Relaxed structures: amorphous In34Ga29Sn27Si10 oxide

A learned potential made each cell by melting and quenching, and DFT then relaxed it at 0 K.

A cell of the glass, with its volume free (Ga11In13O64Si4Sn10), relaxed in r2SCAN+rVV10:
102
Lattice="10.9224 0 0 0 10.9224 0 0 0 10.9224" pbc="T T T"
O 2.692 0.584 0.147
O 9.376 6.054 0.121
O 10.498 3.588 0.16
Sn 8.572 7.846 0.328
In 1.633 4.048 0.372
O 6.167 1.395 0.481
In 9.858 1.584 0.688
O 7.454 9.561 0.719
O 0.12 10.517 0.746
O 7.912 3.467 1.154
O 6.195 6.702 1.164
O 3.236 3.023 1.263
In 9.507 4.807 1.745
O 3.294 6.096 1.921
O 1.019 7.557 1.949
Sn 1.794 0.19 1.99
O 0.602 1.847 1.958
O 3.285 9.795 2.139
O 8.502 1.083 2.226
O 0.888 4.996 2.156
O 9.293 8.462 2.159
Sn 6.855 2.265 2.367
O 5.499 3.995 2.447
Si 1.83 6.33 2.63
Sn 5.151 6.066 2.675
In 8.073 10.051 2.668
O 5.173 1.213 2.849
O 8.356 6.077 2.953
Ga 10.895 8.427 3.132
Sn 3.987 2.859 3.169
O 0.714 10.086 3.444
O 2.669 1.308 3.514
O 9.817 3.662 3.531
In 0.89 3.173 3.553
O 4.997 8.057 3.647
Sn 4.58 10.078 3.554
O 2.655 4.15 3.923
O 6.534 10.382 4.06
O 1.823 6.636 4.223
O 7.17 2.79 4.317
Si 8.613 6.819 4.343
O 9.151 10.299 4.529
O 5.173 5.671 4.665
O 10.098 7.525 4.661
Ga 8.608 3.855 4.83
O 7.504 7.941 4.751
In 10.856 0.354 4.958
O 4.445 2.759 5.131
O 0.939 2.092 5.322
O 3.532 10.148 5.292
In 3.08 5.525 5.445
O 8.5 5.621 5.459
Sn 5.617 7.488 5.542
In 3.007 1.285 5.731
Sn 7.665 10.083 5.794
Sn 6.175 2.405 6.126
O 3.76 7.36 6.324
O 5.95 9.292 6.537
O 1.174 10.138 6.482
O 8.325 3.326 6.559
Ga 2.708 8.907 6.586
O 7.454 0.922 6.711
In 10.316 7.591 6.88
O 4.772 1.177 6.987
O 10.24 0.741 7.064
O 5.897 4.079 7.221
O 8.709 8.91 7.151
O 2.745 4.519 7.251
O 6.504 6.859 7.285
O 1.377 7.681 7.385
In 7.745 5.193 7.515
Si 0.752 0.28 7.661
O 1.933 1.425 7.677
Ga 5.131 10.537 7.844
In 9.111 2.148 8.063
Ga 1.651 3.259 8.108
O 9.577 6.126 8.098
Ga 7.232 8.357 8.185
O 3.506 9.567 8.187
O 10.805 3.456 8.367
In 4.434 4.559 8.593
O 6.68 10.017 8.833
O 0.5 10.682 9.14
O 8.288 4.054 9.21
In 2.144 7.049 9.206
Ga 10.1 4.932 9.544
O 4.706 0.457 9.58
O 2.849 3.267 9.596
O 4.129 6.42 9.559
O 7.167 7.434 9.801
O 1.058 5.485 9.87
O 8.519 1.493 9.963
O 5.51 3.441 10.007
O 9.996 8.636 10.048
Ga 3.337 10 10.092
O 1.795 8.828 10.32
Si 0.318 9.597 10.341
Ga 7.296 2.967 10.379
Ga 5.408 7.361 10.576
Ga 6.239 10.505 10.588
Sn 4.182 2.034 10.7
O 4.829 9.097 10.774

A cell of the glass, with its volume free (Ga11In13O64Si4Sn10), relaxed in r2SCAN+rVV10:
102
Lattice="10.9179 0 0 0 10.9179 0 0 0 10.9179" pbc="T T T"
O 4.085 4.135 0.102
O 9.373 4.339 0.31
In 0.541 4.769 0.442
O 3.824 9.306 0.507
O 1.446 2.861 0.556
O 6.576 1.276 0.876
O 9.545 8.326 0.856
Sn 0.309 10.004 0.996
In 8.174 10.606 1.086
O 1.344 8.347 1.298
O 2.72 6.12 1.398
O 5.409 6.287 1.356
Sn 7.799 3.941 1.542
O 6.924 8.614 1.856
O 7.837 6.024 1.995
O 3.824 1.199 2.083
O 5.817 3.663 2.122
Sn 4.056 4.779 2.148
Ga 2.067 2.009 2.176
O 0.061 5.932 2.165
Ga 9.48 7.035 2.193
Si 6.533 7.063 2.247
Ga 5.54 1.761 2.348
O 1.611 10.906 2.427
In 3.515 9.954 2.505
O 10 10.351 2.54
Ga 1.616 6.997 2.618
O 8.701 2.821 2.816
O 7.432 0.19 2.937
O 2.532 3.699 2.916
O 0.589 2.105 3.423
O 2.961 8.094 3.4
Ga 6.651 9.542 3.534
O 6.152 7.334 3.805
O 4.334 5.394 4
O 9.2 7.334 3.964
O 4.951 10.054 4.045
Sn 0.211 0.188 4.055
Ga 8.112 1.572 4.059
O 6.112 1.966 4.075
In 0.922 3.967 4.34
O 1.517 6.193 4.429
Sn 3.482 6.844 4.933
O 9.417 0.543 5.096
O 7.554 9.334 5.103
O 3.707 1.782 5.186
O 10.183 4.989 5.158
O 0.216 8.97 5.163
Si 5.266 2.108 5.446
Sn 10.648 6.976 5.387
Sn 7.387 7.361 5.482
O 1.4 0.224 5.645
O 8.091 2.662 5.601
O 7.202 5.476 5.804
Ga 8.596 4.388 5.884
O 5.383 3.575 6.095
O 0.967 3.061 6.247
O 3.365 8.433 6.153
In 4.996 10.023 6.215
In 9.358 9.687 6.313
O 5.951 0.992 6.44
O 9.087 7.581 6.606
Sn 2.393 1.649 6.683
O 5.88 8.063 6.652
O 3.905 5.806 6.751
In 1.597 9.299 6.941
O 0.983 6.995 7.019
Si 4.551 4.359 7.226
In 7.985 1.56 7.308
O 3.262 10.859 7.415
O 9.127 3.959 7.648
O 3.365 3.329 7.733
O 7.866 10.312 7.663
Ga 10.872 3.034 7.852
In 4.364 7.612 7.951
O 10.768 9.841 7.959
O 9.775 1.596 8.342
O 1.378 1.694 8.512
O 5.564 4.622 8.455
Ga 0.553 6.18 8.574
O 5.351 9.802 8.622
O 2.679 8.602 8.908
Si 6.828 10.397 8.9
O 0.688 4.307 9.03
O 6.853 1.132 9.097
O 9.734 6.507 9.092
Ga 0.012 0.347 9.171
In 8.502 4.831 9.366
In 3.467 10.517 9.6
In 2.64 3.003 9.748
O 4.259 6.786 9.803
O 7.205 6.399 9.937
O 4.148 1.551 9.96
In 8.627 7.947 9.957
O 1.302 6.442 10.214
O 7.457 9.627 10.194
Ga 5.85 2.099 10.321
Sn 5.519 5.383 10.312
O 1.426 10.669 10.354
O 6.874 3.74 10.551
O 9.838 0.031 10.766
Sn 2.749 7.675 10.821

A cell of the glass, with its volume free (Ga11In13O64Si3Sn11), relaxed in r2SCAN+rVV10:
102
Lattice="10.8463 0 0 0 10.8463 0 0 0 10.8463" pbc="T T T"
O 6.963 3.965 0.096
In 3.205 2.111 0.191
In 6.533 1.745 0.441
In 10.813 3.057 0.5
O 10.202 10.267 0.617
O 2.097 6.341 0.681
Ga 6.317 7.844 0.853
O 1.447 0.931 1.024
O 1.844 3.517 1.02
O 9.768 4.78 1.019
Ga 9.272 8.717 0.999
O 5.097 6.399 1.097
O 10.438 7.369 1.105
Sn 3.49 7.633 1.136
O 2.337 9.312 1.293
O 4.596 1.231 1.439
O 7.666 6.488 1.443
O 7.632 0.308 1.612
O 9.496 2.308 1.895
Ga 9.496 0.485 2.05
In 6.099 4.922 2.185
O 4.242 3.875 2.269
In 2.441 4.861 2.424
O 5.975 8.68 2.504
O 6.649 2.892 2.636
In 9.767 6.079 2.677
O 9.007 9.342 2.789
Sn 1.921 10.686 2.761
Sn 4.626 2.12 3.226
O 3.49 7.223 3.163
Sn 7.109 10.233 3.258
O 0.058 0.296 3.417
O 0.911 5.891 3.392
Sn 8.459 2.958 3.572
O 5.588 0.457 3.847
O 2.949 1.039 3.848
O 8.279 4.964 3.776
O 1.245 8.968 3.8
O 8.547 0.978 4.102
Ga 1.895 7.263 4.138
O 5.63 5.602 4.183
Ga 10.276 9.14 4.183
O 9.747 7.347 4.397
In 5.365 7.756 4.384
O 10.367 3.05 4.515
O 2.599 4.207 4.524
O 6.971 9.206 4.922
O 4.709 2.51 5.239
Sn 10.306 1.165 5.277
O 7.416 3.092 5.459
Ga 1.089 3.749 5.5
O 4.123 9.186 5.493
Sn 6.957 5.139 5.643
In 5.01 0.373 5.782
Ga 3.95 4.071 5.827
O 10.006 10.081 5.782
O 2.326 7.306 5.924
Ga 9.794 6.437 5.98
O 6.485 7.101 6.218
O 1.081 1.93 6.258
O 0.276 5.189 6.359
Si 2.97 8.658 6.55
O 6.899 0.667 6.668
Si 7.554 2.135 6.805
O 8.582 5.259 6.771
In 7.836 9.182 6.757
O 5.347 4.776 6.918
O 1.84 9.772 6.94
O 9.2 1.84 6.993
O 2.582 4.069 7.085
O 9.509 7.834 7.115
O 4.124 0.43 7.591
In 10.818 9.245 7.796
In 2.17 1.099 7.868
O 3.752 8.276 7.974
O 7.158 3.02 8.088
In 10.205 4.614 8.142
In 5.481 7.04 8.057
O 6.34 9.026 8.308
O 8.899 10.147 8.341
Si 2.55 4.366 8.701
Ga 9.543 1.25 8.815
O 0.398 0.348 8.887
Sn 5.764 4.071 9.083
O 1.256 5.279 9.118
Sn 4.581 9.937 9.105
O 2.297 2.803 9.212
O 3.954 5.075 9.157
O 6.722 5.878 9.245
O 10.138 2.979 9.376
O 9.717 6.153 9.507
O 0.817 8.43 9.621
Ga 7.569 10.186 9.681
O 2.905 0.023 9.776
O 4.981 2.528 9.969
O 8.281 1.072 10.113
O 5.934 0.01 10.162
Ga 0.582 6.673 10.408
O 4.724 8.446 10.582
Sn 1.196 10.184 10.594
Sn 8.267 5.467 10.665
O 7.768 8.663 10.798

A cell of the glass, with its volume free (Ga11In13O64Si4Sn10), relaxed in r2SCAN+rVV10:
102
Lattice="10.8068 0 0 0 10.8068 0 0 0 10.8068" pbc="T T T"
In 2.28 6.805 0.111
O 6.076 3.884 0.209
O 4.378 6.348 0.272
Ga 4.408 10.089 0.311
O 0.281 1.515 0.413
O 8.6 8.666 0.468
O 7.929 0.739 0.786
Sn 2.352 1.634 0.796
In 0.014 9.241 0.825
O 2.82 3.525 1.166
O 4.349 1.025 1.304
O 10.204 3.932 1.276
Sn 9.306 2.099 1.43
O 3.446 8.695 1.45
O 5.914 9.374 1.422
O 6.504 6.585 1.45
In 8.547 6.896 1.735
O 10.515 7.197 1.732
Ga 5.014 7.674 1.656
Ga 7.749 9.921 1.69
In 6.499 4.569 2.166
O 2.191 6.226 2.169
O 9.712 10.412 2.245
O 7.609 2.878 2.266
In 1.292 4.291 2.326
O 1.332 1.91 2.727
O 1.153 8.995 2.833
Ga 5.212 0.595 2.873
Ga 0.796 7.01 3.183
O 8.26 8.469 3.296
Ga 3.005 9.035 3.267
O 6.918 0 3.41
O 8.081 5.524 3.35
O 9.614 1.978 3.482
O 5.051 4.876 3.618
O 4.756 7.869 3.569
O 5.457 2.207 3.716
O 3.994 10.501 3.894
Si 0.329 1.696 3.954
O 0.49 5.281 4.048
Sn 9.997 9.442 3.973
O 2.614 3.729 4.107
In 7.521 2.116 4.214
Ga 4.324 3.363 4.483
O 0.383 0.186 4.645
Ga 4.72 6.369 4.624
In 6.68 8.931 4.608
O 0.062 7.838 4.84
Si 7.736 5.66 4.917
O 6.499 6.726 5.232
O 2.735 8.753 5.187
O 0.493 2.55 5.364
O 7.34 4.137 5.399
O 8.664 9.999 5.512
Sn 1.508 4.422 5.577
O 8.95 6.198 5.807
Ga 3.81 10.236 5.794
O 2.818 1.097 5.941
O 3.405 5.884 5.857
O 7.463 1.532 6.185
O 4.71 3.15 6.273
O 5.5 9.42 6.256
Sn 1.351 7.857 6.404
Sn 0.924 0.755 6.546
Si 8.366 0.297 6.7
O 0.563 5.846 6.826
O 2.227 3.555 7.221
In 6.469 3.794 7.231
Si 9.722 6.158 7.221
O 1 9.637 7.17
O 9.788 0.925 7.28
Sn 3.694 2.053 7.688
Ga 3.875 6.187 7.679
O 9.911 7.637 7.835
O 2.787 7.703 7.767
O 4.018 10.802 7.757
O 7.667 10.375 7.976
O 5.61 5.581 8.137
O 8.997 5.065 8.162
O 1.446 0.992 8.443
Sn 5.679 9.66 8.379
O 5.584 2.582 8.633
O 0.019 3.245 8.839
Ga 1.665 4.085 8.948
O 6.845 8.069 8.93
In 2.265 9.631 8.952
O 3.069 5.34 9.101
In 8.789 8.82 9.142
Sn 10.393 1.349 9.307
O 2.984 2.663 9.582
O 4.22 8.866 9.604
O 10.138 10.26 9.758
O 5.715 0.124 9.937
In 6.408 6.341 10.002
O 8.734 2.6 10.093
Sn 9.738 4.518 10.072
O 0.801 5.31 10.155
O 1.166 8.32 10.185
In 6.646 1.9 10.377
In 4.157 4.219 10.506
O 8.333 5.752 10.704
O 2.512 10.684 10.786

A cell of the glass, with its volume free (Ga11In13O64Si4Sn10), relaxed in r2SCAN+rVV10:
102
Lattice="10.878 0 0 0 10.878 0 0 0 10.878" pbc="T T T"
O 3.958 4.482 0.006
O 8.937 4.279 0.092
O 6.325 6.099 0.329
O 4.221 0.722 0.48
O 9.797 1.594 0.499
In 10.791 7.311 0.656
Sn 7.965 2.722 0.815
Ga 8.879 10.523 0.785
Sn 2.172 4.854 0.858
Si 0.401 2.068 1.029
O 7.387 9.185 1.075
O 10.275 9.339 1.134
Sn 5.778 10.398 1.146
O 1.398 0.73 1.278
Si 3.191 8.157 1.284
O 7.431 0.78 1.383
O 5.983 3.232 1.442
O 3.461 6.56 1.431
O 8.865 6.832 1.405
O 4.487 8.98 1.746
In 5.276 5.374 1.93
O 1.735 8.476 1.948
O 0.721 5.746 1.99
O 2.85 3.493 2.232
O 0.212 2.821 2.443
Ga 7.718 7.878 2.374
In 3.229 1.273 2.482
Sn 0.605 10.053 2.595
O 8.213 3.049 2.776
O 5.159 0.431 2.901
O 9.796 0.286 2.995
O 6.362 6.876 3.139
In 6.477 1.914 3.309
Sn 9.735 2.207 3.766
O 4.478 4.95 3.758
Ga 0.61 5.813 3.807
O 2.123 10.697 3.755
O 7.784 8.998 3.95
Ga 2.955 3.884 4.127
O 10.84 9.126 4.308
O 3.136 2.095 4.432
O 9.846 6.358 4.411
O 1.196 4.276 4.656
O 8.036 1.198 4.772
O 1.85 6.815 4.814
In 6.269 7.973 4.941
In 9.111 10.239 4.989
O 5.867 2.828 5.052
O 0.036 1.479 5.267
O 9.287 3.516 5.287
Ga 5.46 4.684 5.312
Sn 1.921 0.867 5.506
Sn 1.198 8.454 5.744
Si 9.424 6.677 5.906
O 3.26 8.668 5.871
O 3.711 4.279 6.077
O 5.333 6.487 6.081
O 7.891 7.133 6.127
Sn 7.618 2.653 6.205
O 3.775 0.413 6.298
In 0.225 3.493 6.336
O 7.004 4.58 6.387
In 3.254 6.3 6.492
O 10.197 8.007 6.583
O 5.692 9.342 6.59
Si 4.105 9.773 6.692
O 1.086 10.215 6.753
O 1.965 2.298 6.986
In 4.287 2.43 7.145
O 9.891 5.596 7.077
O 8.955 10.52 7.142
O 6.329 1.407 7.269
Ga 6.966 6.149 7.405
O 1.526 7.1 7.503
O 8.81 2.337 7.865
Ga 10.642 7.03 8.272
O 3.866 9.587 8.322
O 0.383 3.757 8.402
Sn 10.543 10.274 8.368
O 3.793 6.658 8.522
O 5.116 3.734 8.553
Ga 5.712 9.001 8.57
Sn 7.603 0.765 8.681
O 6.409 7.389 8.708
Ga 1.537 2.402 8.934
In 9.29 4.124 8.904
O 7.535 5.228 8.945
O 3.343 1.813 9.136
O 0.437 8.621 9.201
O 0.966 0.616 9.287
Ga 2.324 7.469 9.257
In 5.214 5.579 9.52
O 6.188 10.39 9.652
O 8.992 10.579 9.727
O 9.684 6.57 9.76
In 2.89 10.743 9.902
O 7.019 2.178 10.002
In 4.922 2.64 10.404
O 1.44 6.259 10.38
O 2.97 8.687 10.567
Ga 8.112 6.011 10.728
O 1.219 3.069 10.862

A cell of the glass, with its volume free (Ga11In13O64Si4Sn10), relaxed in r2SCAN+rVV10:
102
Lattice="11.0112 0 0 0 11.0112 0 0 0 11.0112" pbc="T T T"
Sn 7.316 9.663 0
O 2.977 4.511 0.139
O 1.322 2.165 0.261
O 4.15 1.277 0.375
In 3.613 8.965 0.359
O 2.077 10.418 0.482
O 8.428 0.132 0.672
O 10.121 7.58 0.685
O 5.59 9.43 0.972
O 7.924 6.104 1.165
O 2.021 7.102 1.154
In 6.221 4.905 1.345
In 9.809 3.116 1.485
Sn 2.07 3.76 1.667
Si 8.79 7.282 1.711
O 8.097 8.769 1.825
O 7.851 3.326 1.876
O 4.997 6.483 1.863
Si 4.286 1.602 1.967
O 0.278 4.426 2.013
In 1.208 0.486 2.052
O 5.31 2.854 2.062
Sn 0.48 7.811 2.151
O 10.303 1.287 2.4
O 2.767 2.06 2.496
O 0.023 9.707 2.47
Sn 9.04 10.68 2.468
O 3.573 8.768 2.619
Ga 5.206 9.667 2.803
O 4.686 0.379 2.878
Sn 3.368 6.759 2.896
O 9.757 7.068 3.055
O 3.156 4.715 3.19
Sn 6.879 2.513 3.401
O 7.437 0.562 3.469
O 6.383 4.786 3.696
O 1.456 7.109 3.732
O 1.606 0.253 4.08
O 6.144 9.253 4.333
O 9.206 9.937 4.34
O 5.268 2.45 4.687
Sn 4.635 4.387 4.684
O 0.354 2.811 4.898
In 10.752 6.413 4.881
In 0.167 10.133 4.947
O 7.955 3.139 5.018
O 4.122 6.546 4.966
Ga 1.753 1.754 5.129
Ga 7.562 10.366 5.144
Ga 7.56 5.117 5.261
Ga 5.557 7.851 5.443
O 9.349 5.207 5.646
O 7.103 6.924 5.74
In 9.686 2.352 5.927
O 0.166 8.298 5.913
O 3.207 4.086 6.039
O 8.044 0.916 6.219
O 1.05 5.567 6.202
O 2.949 1.526 6.418
O 6.064 4.566 6.359
In 6.282 2.395 6.546
Ga 2.811 5.886 6.493
O 2.045 9.933 6.519
O 10.782 0.417 6.635
O 4.679 8.733 6.772
O 7.66 9.407 6.844
O 5.678 0.47 7.088
Si 1.239 8.683 7.095
In 3.775 10.766 7.386
O 2.219 7.508 7.572
Ga 3.06 2.91 7.674
In 7.83 7.445 7.69
In 10.958 5.112 7.849
O 10.007 3.188 7.863
O 9.788 6.871 7.885
Sn 7.491 0.032 8.023
O 3.937 5.788 7.995
O 4.876 3.182 8.135
Si 10.773 10.946 8.198
O 0.312 9.332 8.372
O 1.558 3.644 8.532
O 7.788 4.978 8.48
Sn 4.183 7.793 8.465
O 7.298 2.123 8.589
Sn 5.772 4.987 8.552
O 6.063 7.029 8.733
O 9.318 0.032 8.839
O 3.449 1.34 8.931
O 0.772 0.827 9.116
Ga 8.535 3.419 9.051
O 3.699 9.598 9.229
Ga 0.395 2.624 9.577
O 0.67 6.174 9.642
In 10.269 7.775 9.641
O 8.275 8.523 9.686
O 6.387 10.879 9.699
In 5.433 1.953 9.828
O 3.678 7.184 10.292
Ga 2.456 0.827 10.36
O 9.82 3.209 10.401
O 5.937 4.043 10.414
Ga 2.252 6.049 10.534
